Relaxed crystal structures

YBiO4 (I41/amd), relaxed in r2SCAN:
{"group": "I4_1/amd", "origin": 2, "cell": {"a": 7.315, "c": 6.988}, "sites": [["Y", "4a", 0, 0.75, 0.125], ["Bi", "4b", 0, 0.25, 0.375], ["O", "16h", 0, 0.4388, 0.1693]]}

YBiO4 (I41/a), relaxed in r2SCAN:
{"group": "I4_1/a", "origin": 2, "cell": {"a": 5.33, "c": 11.171}, "sites": [["Y", "4b", 0, 0.25, 0.625], ["Bi", "4a", 0, 0.25, 0.125], ["O", "16f", 0.1995, -0.0064, 0.2201]]}

Y2Bi2O7 (C2221), relaxed in r2SCAN:
{"group": "C222_1", "cell": {"a": 10.713, "b": 7.671, "c": 7.678}, "sites": [["Bi", "4b", 0, 0.0007, 0.25], ["Bi", "4b", 0, 0.5222, 0.25], ["Y", "8c", 0.2346, 0.2334, 0.005], ["O", "8c", 0.1335, 0.1901, 0.2855], ["O", "8c", 0.1255, 0.7909, 0.2755], ["O", "4a", 0.1385, 0.5, 0], ["O", "4a", 0.1433, 0.5, 0.5], ["O", "4a", 0.081, 0, 0]]}

Y3BiO3 (Pm-3n), relaxed in r2SCAN:
{"group": "Pm-3n", "cell": {"a": 6.402}, "sites": [["Bi", "2a", 0, 0, 0], ["Y", "6c", 0.25, 0, 0.5], ["O", "6d", 0.25, 0.5, 0]]}

Y4Bi2O11 (C2), relaxed in r2SCAN:
{"group": "C2", "cell": {"a": 11.687, "b": 5.401, "c": 7.606, "beta": 108.65}, "sites": [["Y", "4c", 0.1671, 0, 0.0878], ["Y", "4c", 0.1794, 0.964, 0.5866], ["Bi", "4c", 0.0011, 0.5135, 0.7648], ["O", "2a", 0, 0.2732, 0], ["O", "2a", 0, 0.7453, 0], ["O", "2b", 0, 0.6911, 0.5], ["O", "4c", 0.1376, 0.2637, 0.7752], ["O", "4c", 0.1425, 0.2454, 0.3524], ["O", "4c", 0.1601, 0.7325, 0.3211], ["O", "4c", 0.1729, 0.7548, 0.8462]]}
